Relaxed crystal structures

Y2ZrN3 (Immm), relaxed in r2SCAN:
{"group": "Immm", "cell": {"a": 3.36, "b": 4.781, "c": 10.16}, "sites": [["Y", "4i", 0, 0, 0.3333], ["Zr", "2a", 0, 0, 0], ["N", "2d", 0.5, 0, 0.5], ["N", "4j", 0.5, 0, 0.1549]]}

Y2TiN3 (Immm), relaxed in r2SCAN:
{"group": "Immm", "cell": {"a": 3.267, "b": 4.717, "c": 9.93}, "sites": [["Y", "4i", 0, 0, 0.3341], ["Ti", "2a", 0, 0, 0], ["N", "2d", 0.5, 0, 0.5], ["N", "4j", 0.5, 0, 0.1483]]}

La2ZrN3 (Immm), relaxed in r2SCAN:
{"group": "Immm", "cell": {"a": 3.468, "b": 4.975, "c": 11.028}, "sites": [["La", "4i", 0, 0, 0.3341], ["Zr", "2a", 0, 0, 0], ["N", "2d", 0.5, 0, 0.5], ["N", "4j", 0.5, 0, 0.1356]]}

Y2TiN3 (Immm), relaxed in PBEsol:
{"group": "Immm", "cell": {"a": 3.241, "b": 4.675, "c": 9.858}, "sites": [["Y", "4i", 0, 0, 0.3337], ["Ti", "2a", 0, 0, 0], ["N", "2d", 0.5, 0, 0.5], ["N", "4j", 0.5, 0, 0.148]]}
